Relaxed structures from a DFT study of a Si dangling bond (backed by two C and one N) near the interface of nitrided SiO2 on 4H-SiC(11-20)

They can include metastable forms and reference structures, such as a clean host or a free molecule. Learned potentials proposed many of the starting structures, and made any amorphous part.

A reaction's end (C68ClH5N12O60Si107), relaxed in r2SCAN:
253
Lattice="10.6618 0 0 0 10.0772 0 0.2082 1.0451 27.3764" pbc="T T T"
Si 2.642 0.185 0.592
C 2.732 2.147 0.558
Si 0.957 2.898 0.632
Si 8.023 0.416 0.727
Si 9.959 5.401 0.688
Si 6.205 7.832 0.706
C 6.31 9.706 0.697
Si 6.277 2.872 0.775
Si 4.596 5.304 0.771
Si 0.941 7.859 0.768
N 1.011 9.622 0.847
N 7.862 2.168 0.904
N 6.221 4.625 0.893
N 0.886 4.661 0.851
N 4.631 7.056 0.903
N 10.016 7.153 0.896
C 0.05 2.148 2.129
C 8.943 4.687 2.126
C 7.212 7.192 2.149
C 3.626 9.679 2.123
Si 0.083 0.259 2.167
Si 5.383 0.283 2.194
C 5.357 2.167 2.24
Si 3.592 2.764 2.197
Si 8.92 2.797 2.171
C 3.592 4.662 2.215
Si 1.829 5.293 2.199
Si 7.173 5.305 2.193
C 1.882 7.174 2.217
Si 3.653 7.773 2.203
Si 8.987 7.819 2.177
C 8.97 9.72 2.157
Si 2.728 0.242 3.706
Si 8.078 0.271 3.731
C 2.703 2.141 3.723
C 8.072 2.173 3.746
Si 0.928 2.775 3.717
C 0.944 4.668 3.744
Si 9.831 5.306 3.723
C 9.839 7.207 3.745
Si 0.966 7.817 3.749
Si 6.306 7.822 3.728
C 0.947 9.71 3.736
C 6.294 9.714 3.725
Si 6.28 2.79 3.758
C 6.294 4.684 3.755
Si 4.504 5.297 3.756
C 4.526 7.198 3.761
Si 0.07 0.265 5.277
Si 5.403 0.265 5.268
C 0.06 2.159 5.271
C 5.391 2.16 5.285
Si 3.609 2.776 5.27
Si 8.948 2.787 5.283
C 3.614 4.666 5.285
C 8.948 4.677 5.269
Si 1.837 5.298 5.279
Si 7.174 5.309 5.285
C 1.851 7.196 5.282
C 7.185 7.203 5.271
Si 3.63 7.822 5.284
Si 8.959 7.826 5.279
C 3.624 9.711 5.26
C 8.954 9.715 5.274
Si 2.733 0.267 6.809
Si 8.065 0.271 6.813
C 2.727 2.161 6.816
C 8.058 2.166 6.823
Si 0.951 2.785 6.811
Si 6.281 2.789 6.819
C 0.952 4.673 6.817
C 6.284 4.678 6.822
Si 4.507 5.305 6.819
Si 9.841 5.309 6.809
C 4.515 7.201 6.822
C 9.847 7.203 6.813
Si 0.961 7.825 6.813
Si 6.291 7.828 6.807
C 0.958 9.714 6.821
C 6.288 9.716 6.81
C 8.95 4.678 8.348
C 1.852 7.203 8.343
C 7.183 7.206 8.34
Si 8.958 7.829 8.345
Si 5.4 10.351 8.348
C 0.064 2.164 8.354
C 5.393 2.168 8.353
Si 3.616 2.789 8.359
Si 8.949 2.79 8.359
C 3.618 4.678 8.355
Si 1.842 5.308 8.35
Si 7.176 5.313 8.354
Si 3.627 7.829 8.356
C 3.623 9.718 8.354
C 8.956 9.719 8.353
Si 0.071 10.348 8.364
C 2.727 2.166 9.908
C 8.056 2.17 9.902
Si 0.947 2.786 9.896
Si 6.278 2.797 9.888
C 0.951 4.675 9.887
C 6.286 4.685 9.893
Si 4.512 5.313 9.889
Si 9.837 5.31 9.884
C 4.524 7.209 9.894
C 9.853 7.205 9.874
Si 0.97 7.827 9.877
Si 6.299 7.834 9.877
C 0.962 9.717 9.914
C 6.292 9.723 9.881
Si 2.739 10.347 9.904
Si 8.069 10.354 9.892
C 5.399 2.183 11.425
C 10.719 2.164 11.435
Si 8.937 2.786 11.445
C 3.634 4.688 11.427
C 8.938 4.679 11.429
Si 1.85 5.301 11.416
Si 7.163 5.321 11.431
C 1.867 7.208 11.396
C 7.19 7.22 11.407
Si 3.648 7.831 11.437
Si 8.976 7.841 11.404
C 8.954 9.732 11.433
Si 5.417 10.359 11.419
Si 3.608 2.797 11.452
C 3.631 9.728 11.451
Si 10.734 10.344 11.466
Si 9.865 5.344 12.925
C 9.906 7.221 12.923
Si 1.01 7.828 12.946
C 2.682 2.172 13.034
C 8.042 2.171 13.036
Si 0.91 2.756 13.002
Si 6.262 2.804 12.987
C 0.944 4.66 12.96
C 6.28 4.695 13.016
Si 4.494 5.319 12.991
C 4.569 7.203 13.004
Si 6.334 7.839 12.968
C 6.316 9.735 12.969
Si 8.096 10.34 13.008
Si 2.728 10.363 13.001
C 0.971 9.716 13.063
N 2.014 7.134 14.206
N 10.582 2.046 14.332
N 5.237 2.163 14.262
N 3.501 4.647 14.3
N 7.345 7.189 14.26
N 9.042 9.617 14.336
Si 1.894 5.402 14.394
Si 8.96 7.858 14.405
Si 5.364 10.475 14.402
Si 3.654 2.895 14.469
Si 9.033 2.872 14.471
C 9.026 4.756 14.503
Si 7.246 5.435 14.463
Si 3.588 7.836 14.463
C 3.663 9.702 14.482
Si 10.64 10.353 14.565
H 3.144 10.053 15.384
O 0.935 5.193 15.717
O 9.681 7.177 15.716
O 6.305 10.105 15.659
O 6.432 5.048 15.806
Si 10.002 5.566 15.899
O 4.118 7.237 15.876
O 3.136 2.52 15.987
O 0.557 9.875 16.052
Cl 8.117 2.561 16.25
H 8.978 10.154 16.634
H 9.117 0.734 16.928
O 4.099 4.674 17.098
Si 5.682 5.046 17.22
Si 6.205 9.92 17.24
Si 3.266 3.327 17.409
O 9.541 5.17 17.396
Si 4.49 7.518 17.42
O 4.874 9.078 17.552
Si 0.466 9.921 17.709
O 5.725 6.546 17.818
O 7.479 9.112 17.758
O 6.201 1.271 17.943
O 1.807 3.561 18.032
O 0.355 1.391 18.14
O 6.33 3.941 18.203
O 1.855 9.375 18.34
O 3.271 7.239 18.442
O 9.96 9.095 18.519
O 4.11 2.552 18.567
Si 5.718 2.551 18.767
Si 0.868 2.649 18.989
Si 9.838 5.036 18.976
Si 8.427 9.239 19.056
O 10.222 3.516 19.371
O 0.431 5.994 19.363
Si 2.678 8.43 19.364
O 8.582 5.503 19.895
O 8.208 10.616 19.902
O 7.878 8.046 19.984
O 3.934 9.185 20.05
O 1.723 2.21 20.286
O 6.256 2.382 20.269
O 1.77 7.85 20.573
Si 0.66 6.711 20.799
Si 8.43 6.821 20.847
Si 7.157 1.213 20.949
O 9.908 7.311 21.316
Si 4.525 9.733 21.445
O 6.099 10.141 21.418
O 3.684 0.997 21.736
Si 2.309 1.826 21.726
O 1.052 5.624 21.937
O 8.019 1.927 22.126
O 7.465 6.546 22.099
O 1.152 0.961 22.474
O 2.664 3.126 22.634
O 9.646 4.081 22.625
O 4.294 8.579 22.555
Si 8.301 3.236 23.047
O 6.964 4.163 23.005
Si 10.82 5.085 23.181
Si 6.814 5.743 23.352
O 5.286 6.286 23.59
Si 4.943 7.873 23.851
O 10.16 6.296 23.994
O 6.403 8.515 24.048
Si 1.041 10.808 24.07
Si 2.323 3.35 24.2
O 1.163 4.454 24.266
O 1.939 9.552 24.503
O 10.16 10.678 24.465
O 8.611 2.756 24.569
O 7.665 5.943 24.726
O 1.692 2.004 24.833
O 8.888 8.222 25.035
O 7.581 10.502 25.014
O 3.602 3.751 25.086
Si 9.084 6.622 25.131
Si 8.917 1.306 25.201
O 4.034 8.22 25.158
Si 7.442 8.914 25.19
Si 2.867 9.17 25.771
Si 4.051 4.008 26.614
O 9.536 6.115 26.599
O 6.917 8.399 26.623
O 3.401 10.495 26.612
O 9.183 1.314 26.788
O 5.605 3.491 26.824
H 0.421 3.63 26.776
O 4.121 5.636 26.839
O 1.893 8.378 26.794
H 5.982 11.099 27.181

A reaction's end (C68ClH3N12O60Si107), relaxed in r2SCAN:
251
Lattice="10.6618 0 0 0 10.0772 0 0.2082 1.0451 27.3764" pbc="T T T"
Si 2.638 0.176 0.596
C 2.728 2.137 0.562
Si 0.953 2.887 0.633
Si 8.021 0.406 0.726
Si 9.954 5.392 0.681
Si 6.202 7.822 0.708
C 6.307 9.695 0.699
Si 6.273 2.86 0.78
N 0.88 4.65 0.85
Si 4.593 5.293 0.776
Si 0.938 7.848 0.769
N 1.009 9.612 0.849
N 7.858 2.157 0.907
N 6.217 4.613 0.896
N 4.628 7.045 0.905
N 10.013 7.143 0.897
C 0.046 2.135 2.131
C 8.939 4.674 2.124
C 3.623 9.666 2.125
Si 0.079 0.246 2.168
Si 5.38 0.27 2.197
C 5.353 2.153 2.243
Si 3.587 2.751 2.2
Si 8.916 2.784 2.174
C 3.588 4.649 2.217
Si 1.824 5.28 2.2
Si 7.169 5.291 2.196
C 1.878 7.161 2.217
C 7.209 7.178 2.15
Si 3.65 7.76 2.205
Si 8.983 7.806 2.179
C 8.966 9.707 2.156
Si 2.724 0.226 3.708
Si 8.074 0.256 3.733
C 2.699 2.125 3.725
C 8.069 2.158 3.749
Si 0.924 2.759 3.719
C 0.94 4.652 3.745
Si 9.827 5.29 3.724
C 9.835 7.191 3.747
Si 6.303 7.806 3.73
C 0.943 9.694 3.738
C 6.291 9.698 3.727
Si 6.276 2.774 3.761
C 6.29 4.668 3.757
Si 4.499 5.282 3.759
C 4.522 7.183 3.763
Si 0.962 7.801 3.751
Si 0.066 0.247 5.28
Si 5.4 0.247 5.271
C 0.056 2.141 5.272
C 5.387 2.142 5.287
Si 3.606 2.758 5.273
Si 8.944 2.769 5.287
C 3.61 4.648 5.287
C 8.944 4.659 5.271
Si 1.832 5.281 5.281
Si 7.17 5.291 5.287
C 1.847 7.178 5.284
C 7.18 7.185 5.274
Si 3.626 7.804 5.287
Si 8.955 7.808 5.282
C 3.62 9.693 5.262
C 8.95 9.697 5.276
C 2.723 2.141 6.818
C 8.054 2.145 6.827
Si 0.947 2.765 6.812
Si 6.277 2.769 6.822
C 0.948 4.653 6.819
C 6.28 4.658 6.824
Si 4.503 5.284 6.822
Si 9.836 5.288 6.813
C 4.51 7.181 6.825
C 9.842 7.182 6.817
Si 0.957 7.805 6.817
Si 6.286 7.807 6.811
C 0.953 9.693 6.823
C 6.283 9.695 6.812
Si 2.729 10.324 6.812
Si 8.061 10.328 6.816
C 1.847 7.18 8.348
C 7.178 7.183 8.344
Si 5.395 10.328 8.349
C 5.389 2.145 8.356
C 10.721 2.141 8.353
Si 3.612 2.766 8.362
Si 8.945 2.766 8.365
C 3.614 4.655 8.358
C 8.946 4.655 8.353
Si 1.838 5.286 8.353
Si 7.171 5.29 8.357
Si 3.622 7.806 8.36
Si 8.954 7.806 8.351
C 3.617 9.696 8.356
C 8.951 9.695 8.356
Si 0.066 10.325 8.367
C 2.723 2.142 9.91
C 8.052 2.144 9.911
Si 0.942 2.761 9.894
Si 6.275 2.771 9.891
C 0.947 4.651 9.889
C 6.282 4.659 9.895
Si 4.507 5.288 9.892
Si 9.832 5.283 9.892
C 4.518 7.185 9.899
C 9.847 7.179 9.882
Si 0.964 7.802 9.884
Si 6.294 7.809 9.882
C 0.955 9.692 9.918
C 6.286 9.697 9.881
Si 2.732 10.323 9.906
Si 8.063 10.327 9.897
C 10.715 2.136 11.429
C 5.397 2.155 11.427
C 8.932 4.649 11.438
C 3.629 4.663 11.429
Si 1.844 5.276 11.419
Si 7.158 5.294 11.434
C 1.859 7.182 11.405
C 7.185 7.191 11.413
Si 3.64 7.805 11.443
Si 8.971 7.81 11.416
C 8.946 9.703 11.439
Si 5.409 10.331 11.417
Si 3.607 2.77 11.453
Si 8.932 2.756 11.459
C 3.622 9.702 11.453
Si 10.726 10.316 11.47
Si 9.858 5.3 12.94
C 9.896 7.182 12.941
C 2.682 2.147 13.032
Si 0.914 2.73 12.987
Si 6.258 2.777 12.991
C 0.941 4.632 12.962
C 6.275 4.667 13.014
Si 4.489 5.293 12.993
C 4.561 7.177 13.01
Si 1.002 7.796 12.959
Si 6.327 7.805 12.974
C 6.302 9.703 12.963
Si 2.714 10.338 13.002
Si 8.081 10.306 13.014
C 8.035 2.138 13.061
C 0.958 9.684 13.071
N 2.013 7.108 14.223
N 10.602 2.016 14.297
N 5.228 2.144 14.263
N 3.496 4.626 14.305
N 7.335 7.145 14.271
N 9.022 9.584 14.34
Si 1.888 5.374 14.4
Si 8.948 7.827 14.423
Si 5.345 10.456 14.385
Si 9.053 2.807 14.503
Si 3.646 2.875 14.474
C 9.016 4.691 14.529
Si 7.249 5.388 14.46
Si 3.589 7.814 14.474
C 3.649 9.681 14.482
Si 10.61 10.336 14.561
H 3.137 10.035 15.387
O 6.299 10.104 15.626
O 0.927 5.159 15.72
O 9.669 7.133 15.728
O 6.469 4.934 15.801
Si 9.993 5.524 15.909
O 4.152 7.253 15.89
O 3.134 2.515 16
O 0.454 9.907 16.077
Cl 8.437 2.22 16.355
O 4.137 4.665 17.096
Si 5.727 5.002 17.216
Si 6.3 9.946 17.206
Si 3.286 3.332 17.415
O 9.528 5.119 17.401
Si 4.578 7.504 17.427
O 5.044 9.03 17.607
O 7.691 9.287 17.622
Si 0.521 9.959 17.716
O 5.805 6.508 17.784
O 6.208 1.279 17.929
O 0.423 1.423 18.147
O 1.839 3.605 18.052
O 6.371 3.919 18.217
O 1.927 9.378 18.269
O 3.362 7.251 18.461
O 10.033 9.158 18.548
O 4.125 2.555 18.574
Si 5.734 2.541 18.773
Si 0.909 2.681 19.007
Si 9.841 5.034 18.981
Si 8.488 9.294 19.02
O 0.42 6.025 19.334
Si 2.723 8.452 19.338
O 10.257 3.531 19.406
O 8.585 5.508 19.897
O 7.88 8.051 19.852
O 8.232 10.624 19.924
O 3.943 9.24 20.047
O 1.769 2.227 20.293
O 6.258 2.366 20.277
O 1.773 7.884 20.522
Si 0.65 6.76 20.761
Si 8.42 6.865 20.79
Si 7.175 1.216 20.965
O 9.894 7.376 21.258
O 6.125 10.138 21.436
Si 4.543 9.756 21.451
Si 2.338 1.843 21.738
O 3.718 1.023 21.767
O 1.035 5.679 21.91
O 8.034 1.948 22.133
O 7.454 6.613 22.05
O 1.172 0.977 22.471
O 4.291 8.589 22.543
O 2.673 3.151 22.638
O 9.669 4.099 22.637
Si 8.313 3.265 23.043
O 6.99 4.208 22.957
Si 10.833 5.128 23.168
Si 6.828 5.786 23.307
O 5.294 6.305 23.564
Si 4.938 7.885 23.841
O 10.17 6.34 23.979
O 6.393 8.533 24.051
Si 1.029 10.836 24.067
Si 2.322 3.378 24.2
O 1.192 4.513 24.25
O 10.142 10.714 24.44
O 1.917 9.577 24.515
O 8.588 2.784 24.573
O 7.678 5.977 24.684
O 1.664 2.042 24.828
O 8.887 8.251 25.04
O 7.567 10.52 25.016
O 3.605 3.749 25.091
Si 9.091 6.65 25.118
O 4.015 8.224 25.142
Si 8.902 1.329 25.195
Si 7.434 8.931 25.192
Si 2.854 9.174 25.767
Si 4.049 3.999 26.62
O 9.534 6.124 26.584
O 6.911 8.4 26.62
O 3.396 10.494 26.612
O 9.178 1.317 26.781
O 5.602 3.48 26.828
H 0.417 3.62 26.776
O 4.118 5.628 26.843
O 1.889 8.372 26.793
H 5.977 11.088 27.185

A reaction's end (C68ClH5N12O60Si107), relaxed in HSE06:
253
Lattice="10.6618 0 0 0 10.0772 0 0.2082 1.0451 27.3764" pbc="T T T"
Si 2.631 0.174 0.61
C 2.721 2.136 0.584
Si 8.011 0.407 0.735
Si 0.949 2.887 0.651
Si 9.951 5.393 0.691
Si 6.197 7.821 0.723
C 6.3 9.695 0.712
Si 6.265 2.858 0.8
Si 4.593 5.291 0.801
Si 0.935 7.849 0.778
N 7.848 2.154 0.921
N 0.873 4.648 0.863
N 6.212 4.608 0.914
N 4.629 7.04 0.924
N 10.013 7.14 0.911
N 1.004 9.61 0.863
C 0.037 2.131 2.139
C 8.933 4.671 2.129
C 3.617 9.662 2.134
Si 0.073 0.242 2.178
Si 5.373 0.267 2.207
Si 3.579 2.747 2.214
Si 8.909 2.78 2.181
C 3.58 4.645 2.232
Si 1.817 5.277 2.21
Si 7.165 5.288 2.208
C 1.877 7.157 2.222
C 7.207 7.175 2.159
Si 3.647 7.756 2.216
Si 8.981 7.802 2.187
C 8.961 9.704 2.159
C 5.343 2.149 2.255
Si 2.716 0.221 3.712
Si 8.066 0.251 3.732
C 2.688 2.119 3.731
C 8.059 2.153 3.749
Si 0.915 2.755 3.723
C 0.932 4.647 3.749
Si 9.821 5.286 3.725
Si 6.298 7.801 3.734
C 0.937 9.689 3.742
C 6.285 9.693 3.73
Si 6.269 2.77 3.765
C 6.283 4.664 3.763
Si 4.494 5.278 3.767
C 4.518 7.178 3.77
C 9.832 7.186 3.75
Si 0.957 7.797 3.753
Si 0.057 0.242 5.279
Si 5.391 0.241 5.269
C 0.045 2.135 5.27
C 5.375 2.136 5.284
Si 3.596 2.752 5.273
Si 8.935 2.764 5.281
C 3.601 4.642 5.289
C 8.937 4.653 5.268
Si 1.826 5.276 5.281
Si 7.164 5.286 5.288
C 1.842 7.172 5.283
C 7.176 7.179 5.273
Si 3.619 7.799 5.289
Si 8.949 7.803 5.281
C 3.612 9.688 5.262
C 8.943 9.691 5.271
C 2.711 2.134 6.812
C 8.042 2.138 6.809
Si 0.937 2.758 6.806
Si 6.266 2.762 6.813
C 0.939 4.647 6.814
C 6.271 4.651 6.819
Si 4.495 5.278 6.819
Si 9.829 5.283 6.806
C 4.504 7.174 6.823
C 9.836 7.176 6.811
Si 0.949 7.798 6.812
Si 6.278 7.801 6.806
C 0.945 9.687 6.819
C 6.274 9.688 6.805
Si 2.719 10.318 6.807
Si 8.051 10.322 6.806
C 5.373 2.137 8.338
C 10.708 2.133 8.341
Si 8.932 2.759 8.339
C 3.603 4.648 8.35
C 8.936 4.648 8.341
Si 1.828 5.279 8.345
Si 7.163 5.283 8.347
C 1.839 7.173 8.34
C 7.17 7.175 8.335
Si 8.945 7.798 8.34
C 3.607 9.689 8.348
C 8.942 9.686 8.341
Si 5.383 10.321 8.337
Si 3.599 2.759 8.351
Si 3.613 7.799 8.354
Si 10.716 10.318 8.358
C 2.705 2.133 9.893
C 8.036 2.135 9.863
Si 0.929 2.752 9.88
Si 6.26 2.762 9.866
C 0.935 4.642 9.875
C 6.269 4.651 9.88
Si 4.496 5.28 9.879
Si 9.823 5.277 9.877
C 4.508 7.177 9.891
C 9.839 7.17 9.866
Si 0.954 7.795 9.871
Si 6.284 7.801 9.868
C 0.945 9.684 9.907
C 6.275 9.688 9.865
Si 2.719 10.315 9.893
Si 8.052 10.319 9.875
C 5.367 2.145 11.391
C 10.698 2.127 11.409
Si 8.915 2.746 11.399
Si 3.582 2.762 11.434
C 8.921 4.642 11.417
C 3.614 4.655 11.412
Si 1.829 5.267 11.403
Si 7.149 5.285 11.415
C 1.847 7.174 11.39
C 7.176 7.181 11.394
Si 3.628 7.796 11.433
Si 8.962 7.797 11.396
C 3.607 9.693 11.439
C 8.94 9.686 11.412
Si 5.393 10.322 11.396
Si 10.714 10.308 11.458
C 8.008 2.126 12.927
Si 6.242 2.764 12.933
C 0.925 4.621 12.942
Si 9.842 5.284 12.929
C 9.885 7.17 12.922
Si 0.99 7.79 12.942
C 6.294 9.69 12.935
C 2.655 2.138 13.017
Si 0.877 2.717 12.98
C 6.263 4.657 12.992
Si 4.478 5.285 12.969
C 4.551 7.168 13
Si 6.317 7.794 12.951
Si 2.701 10.33 12.987
Si 8.072 10.299 12.97
C 0.943 9.679 13.067
N 5.221 2.134 14.217
N 2.006 7.099 14.195
N 7.323 7.132 14.245
N 10.54 2.009 14.283
N 3.485 4.617 14.274
N 9.005 9.58 14.318
Si 8.95 2.766 14.414
Si 3.641 2.867 14.437
Si 1.878 5.367 14.367
Si 7.248 5.377 14.433
Si 8.934 7.817 14.397
Si 5.345 10.45 14.353
C 9.001 4.668 14.522
Si 3.574 7.809 14.463
C 3.647 9.676 14.462
Si 10.583 10.343 14.558
H 3.14 10.036 15.367
H 8.165 2.194 15.492
O 6.312 10.109 15.592
O 0.924 5.155 15.686
O 9.649 7.114 15.7
O 6.503 4.905 15.794
Si 9.996 5.511 15.898
O 4.096 7.271 15.907
O 3.153 2.519 15.972
O 0.424 9.979 16.098
O 4.149 4.683 17.048
Si 5.725 5.022 17.182
Si 6.286 9.965 17.172
H 7.866 3.056 17.421
Si 3.302 3.353 17.369
O 9.619 5.157 17.433
Si 4.575 7.519 17.427
O 5.037 9.047 17.582
O 7.664 9.327 17.643
Cl 8.874 2.305 17.672
O 5.818 6.526 17.734
Si 0.558 9.978 17.735
O 6.141 1.329 17.819
O 1.879 3.653 18.025
O 6.35 3.927 18.196
O 1.926 9.277 18.231
O 0.632 1.412 18.27
O 3.436 7.254 18.54
O 10.023 9.234 18.542
O 4.11 2.591 18.555
Si 5.705 2.538 18.752
Si 9.962 5.081 19.01
Si 8.481 9.297 19.024
Si 1.059 2.731 19.072
O 0.476 6.148 19.339
Si 2.747 8.463 19.366
O 10.483 3.644 19.543
O 7.911 8.003 19.799
O 8.682 5.5 19.924
O 8.216 10.561 20.003
O 3.924 9.332 20.057
O 6.248 2.324 20.236
O 1.95 2.294 20.332
O 1.813 7.938 20.583
Si 0.673 6.826 20.797
Si 8.457 6.866 20.787
Si 7.162 1.209 20.988
O 9.907 7.428 21.277
Si 4.538 9.763 21.485
O 6.114 10.148 21.482
Si 2.398 1.881 21.802
O 3.741 1.015 21.898
O 1.025 5.715 21.924
O 7.47 6.618 22.033
O 8.016 1.987 22.124
O 1.177 1.051 22.484
O 4.294 8.552 22.523
O 2.728 3.188 22.693
O 9.667 4.123 22.676
O 6.988 4.231 22.955
Si 8.307 3.288 23.051
Si 10.833 5.157 23.185
Si 6.838 5.807 23.299
O 5.304 6.312 23.564
Si 4.926 7.883 23.844
O 10.182 6.371 23.999
O 6.374 8.54 24.069
Si 1.017 10.88 24.075
Si 2.325 3.41 24.236
O 1.198 4.544 24.258
O 10.129 10.746 24.436
O 1.898 9.617 24.52
O 8.557 2.788 24.575
O 7.69 5.996 24.672
O 1.646 2.078 24.848
O 7.554 10.524 25.018
O 3.599 3.768 25.133
Si 9.093 6.67 25.128
O 3.984 8.238 25.124
O 8.874 8.266 25.056
Si 8.882 1.339 25.197
Si 7.419 8.938 25.204
Si 2.834 9.191 25.765
O 9.531 6.138 26.592
O 6.899 8.411 26.632
O 3.382 10.498 26.621
Si 4.046 4.005 26.655
O 9.155 1.326 26.782
H 0.421 3.624 26.79
O 1.874 8.387 26.79
O 5.594 3.481 26.852
O 4.116 5.63 26.872
H 5.97 11.085 27.198
